Relaxed crystal structures

BeSi3P2 (I-4m2), relaxed in r2SCAN:
{"group": "I-4m2", "cell": {"a": 3.702, "c": 15.642}, "sites": [["Be", "2a", 0, 0, 0], ["P", "4f", 0, 0.5, 0.0743], ["Si", "4e", 0, 0, 0.3392], ["Si", "2d", 0, 0.5, 0.75]]}

BeSiAsP (Pmm2), relaxed in LAK:
{"group": "Pmm2", "cell": {"a": 3.692, "b": 3.722, "c": 5.268}, "sites": [["Be", "1a", 0, 0, 0], ["P", "1b", 0, 0.5, 0.2217], ["Si", "1d", 0.5, 0.5, 0.4794], ["As", "1c", 0.5, 0, 0.756]]}
